Relaxed structures: P-3m1 Ho2O2Se(01-11) on C2/m Ga4GeO8(001)

2 cells of Ho2O2Se(01-11) on 3 of Ga4GeO8(001), with [1-213] along [1-30]; the film is strained by +1.1% and −4.3% in the plane and +1.2% along its normal. The learned potential PET-MAD placed the film on the substrate, for up to three pairs of terminations. DFT then relaxed up to 6 Å on each side of the interface, with the rest of the substrate held and the rest of the film rigid, and the same atoms of each slab alone.

The interface (36 Ga, 9 Ge, 28 Ho, 100 O and 14 Se atoms), relaxed in r2SCAN+rVV10:
187
Lattice="4.5107 6.0915 0 -4.5107 6.0915 0 0 0 57.6" pbc="T T F"
O -3.005 7.392 7.071
O 0.003 7.392 7.071
O 3.01 7.392 7.071
O -1.503 4.704 7.776
O 1.504 4.704 7.776
O 0.001 10.795 7.776
Ga -3.006 5.843 7.983
Ga 0.001 5.843 7.983
Ga 3.008 5.843 7.983
Ga -1.503 2.783 8.096
Ga 1.504 2.783 8.096
Ga 0.001 8.874 8.096
O 0 2.647 9.157
O -1.503 8.739 9.157
O 1.504 8.739 9.157
O -3.008 6.479 9.829
O -0.001 6.479 9.829
O 3.007 6.479 9.829
Ge 0 1.395 10.577
Ge -1.504 7.487 10.577
Ge 1.503 7.487 10.577
O -1.504 2.438 11.186
O 1.503 2.438 11.186
O 0 8.529 11.186
O 0 0.586 12.238
O -1.504 6.678 12.238
O 1.504 6.678 12.238
Ga -1.504 3.35 12.744
Ga 1.504 3.35 12.744
Ga 0 9.441 12.744
O -3.007 4.364 12.923
O 0 4.364 12.923
O 3.007 4.364 12.923
Ga -3.007 6.259 13.355
Ga 0 6.259 13.355
Ga 3.007 6.259 13.355
O -1.504 2.085 14.129
O 1.504 2.085 14.129
O 0 8.177 14.129
O -1.504 6.044 14.713
O 1.504 6.044 14.713
O 0 12.135 14.713
Ga 0 1.87 15.487
Ga -1.504 7.962 15.487
Ga 1.504 7.962 15.487
O 0 3.765 15.919
O -1.504 9.857 15.919
O 1.504 9.857 15.919
Ga -1.504 4.779 16.098
Ga 1.504 4.779 16.098
Ga 0 10.871 16.098
O -3.007 7.543 16.604
O 0 7.543 16.604
O 3.007 7.543 16.604
O -1.504 5.65 17.724
O 1.504 5.65 17.724
O 0 11.741 17.724
Ge -3.007 6.771 18.265
Ge 0 6.771 18.265
Ge 3.007 6.771 18.265
O 0 1.8 18.806
O -1.504 7.892 18.806
O 1.504 7.892 18.806
O -3.007 5.998 19.925
O 0 5.998 19.925
O 3.007 5.998 19.925
Ga 0 2.67 20.432
Ga -1.504 8.762 20.432
Ga 1.504 8.762 20.432
O -1.504 3.685 20.61
O 1.504 3.685 20.61
O 0 9.776 20.61
Ga -1.504 5.58 21.043
Ga 1.504 5.58 21.043
Ga 0 11.671 21.043
O 0 1.406 21.817
O -1.504 7.498 21.817
O 1.504 7.498 21.817
O -3.007 5.365 22.4
O 0 5.364 22.4
O 3.007 5.364 22.4
Ga -3.007 7.283 23.175
Ga 0 7.283 23.175
Ga 3.007 7.283 23.175
O -1.504 3.086 23.607
O 1.504 3.086 23.607
O 0 9.178 23.607
Ga -3.007 4.1 23.785
Ga 0 4.1 23.785
Ga 3.007 4.1 23.785
O 0.008 0.834 24.349
O -1.523 6.935 24.322
O 1.521 6.958 24.331
O 0.002 5.066 25.292
O -2.991 4.974 25.388
O 2.979 5.003 25.368
Ge 1.487 6.067 25.934
Ge -4.476 6.127 25.993
Ge -1.499 6.105 25.961
O -0.009 7.171 26.554
O 3.032 7.03 26.739
O -2.967 6.991 26.803
O -1.294 4.933 27.436
O -0.044 10.994 27.439
O 1.314 4.983 27.464
Ga -2.91 4.591 28.182
Ga -0.01 8.064 28.172
Ga 2.884 4.713 28.345
O 1.619 8.863 28.305
Ga 3.011 7.645 28.56
O -1.554 8.986 28.578
Ga -0.028 5.181 28.803
Ga -2.825 7.615 29.036
O 0.029 2.32 29.121
O -2.767 5.821 29.468
O 2.538 6.106 29.486
O -0.117 6.881 29.513
O -0.034 4.643 30.587
O -2.405 7.916 30.93
Ho -1.971 5.744 31.54
Se 1.92 8.961 31.514
Ho 0.21 2.655 31.583
Ho 1.451 6.077 31.611
Se 4.246 5.817 31.817
Ho -0.854 9.066 31.967
O 1.725 3.985 32.556
O -0.419 6.929 32.557
O -0.092 2.37 33.798
O -2.306 5.384 33.796
Ho -1.965 3.282 34.543
Ho -4.205 6.337 34.551
Se 2.008 6.502 34.63
Se -0.264 9.511 34.679
Ho 1.44 3.63 34.778
Ho -0.783 6.624 34.787
O -2.67 7.597 35.535
O -0.427 4.533 35.556
O 2.227 9.053 36.769
O -0.028 12.099 36.769
Ho 2.601 6.936 37.539
Ho 0.346 9.981 37.539
Se 2.059 4.067 37.645
Se -0.196 7.113 37.645
Ho -0.74 4.244 37.751
Ho -2.995 7.29 37.751
O -0.368 2.128 38.519
O -2.623 5.174 38.519
O 2.276 6.655 39.755
O 0.02 9.701 39.755
Ho 2.649 4.538 40.525
Ho 0.394 7.584 40.525
Se -0.148 4.715 40.632
Se -2.404 7.761 40.632
Ho -0.691 1.846 40.738
Ho -2.947 4.892 40.738
O 4.191 5.822 41.505
O 1.936 8.868 41.505
O 2.323 4.257 42.742
O 0.068 7.303 42.742
Ho 0.442 5.186 43.512
Ho -1.813 8.232 43.512
Se -0.1 2.317 43.618
Se -2.356 5.363 43.618
Ho 3.867 5.54 43.725
Ho 1.612 8.586 43.725
O 1.984 6.47 44.492
O -0.272 9.516 44.492
O 0.147 4.899 45.75
O -2.108 7.945 45.75
Ho 0.513 2.79 46.483
Ho -1.742 5.836 46.483
Se 2.209 9.025 46.594
Se -0.046 12.07 46.594
Ho 1.677 6.148 46.788
Ho -0.578 9.194 46.788
O 2.052 4.034 47.564
O -0.203 7.079 47.564
O 0.139 2.434 48.639
O -2.116 5.48 48.639
Ho -1.736 3.392 49.389
Ho -3.991 6.438 49.389
Ho 1.658 3.644 49.778
Ho -0.597 6.689 49.778
Se 2.273 6.625 49.949
Se 0.018 9.671 49.949
O -0.239 4.563 50.395
O -2.494 7.609 50.395

The strained slab of P-3m1 Ho2O2Se(01-11) alone (28 Ho, 28 O and 14 Se atoms), relaxed in r2SCAN+rVV10:
70
Lattice="4.5107 6.0915 0 -4.5107 6.0915 0 0 0 33.6" pbc="T T F"
O -0.058 4.848 7.143
O -2.313 7.894 7.143
Se 4.205 5.84 7.573
Se 1.95 8.885 7.572
Ho 0.316 2.739 7.735
Ho -1.94 5.784 7.735
Ho 1.442 6.027 8.114
Ho -0.813 9.073 8.114
O 1.827 3.943 8.85
O -0.428 6.989 8.85
O -0.082 2.349 9.924
O -2.337 5.395 9.924
Ho -1.96 3.283 10.669
Ho -4.215 6.328 10.669
Se 2.015 6.492 10.87
Se -0.241 9.537 10.87
Ho 1.45 3.587 10.982
Ho -0.805 6.633 10.983
O -0.437 4.526 11.703
O -2.692 7.571 11.703
O 2.234 9.052 12.936
O -0.021 12.098 12.936
Ho 2.608 6.934 13.706
Ho 0.353 9.98 13.706
Se 2.065 4.066 13.812
Se -0.19 7.112 13.812
Ho -0.733 4.243 13.919
Ho -2.988 7.289 13.919
O -0.361 2.127 14.686
O -2.616 5.173 14.686
O 2.282 6.654 15.923
O 0.027 9.7 15.923
Ho 2.656 4.537 16.693
Ho 0.401 7.583 16.693
Se -0.142 4.714 16.799
Se -2.397 7.76 16.799
Ho -0.685 1.845 16.905
Ho -2.94 4.891 16.905
O 4.198 5.821 17.673
O 1.942 8.867 17.673
O 2.33 4.256 18.909
O 0.075 7.302 18.909
Ho 0.449 5.185 19.679
Ho -1.807 8.231 19.679
Se -0.094 2.316 19.786
Se -2.349 5.362 19.786
Ho 3.874 5.539 19.892
Ho 1.619 8.585 19.892
O 1.99 6.469 20.659
O -0.265 9.515 20.659
O 0.154 4.898 21.917
O -2.101 7.944 21.917
Ho 0.52 2.789 22.651
Ho -1.735 5.835 22.651
Se 2.216 9.024 22.761
Se -0.04 12.07 22.761
Ho 1.684 6.147 22.956
Ho -0.571 9.193 22.956
O 2.059 4.033 23.731
O -0.196 7.078 23.731
O 0.146 2.433 24.806
O -2.109 5.479 24.806
Ho -1.729 3.391 25.557
Ho -3.984 6.437 25.557
Ho 1.665 3.643 25.946
Ho -0.59 6.688 25.946
Se 2.28 6.624 26.116
Se 0.024 9.67 26.116
O -0.232 4.562 26.562
O -2.488 7.608 26.562
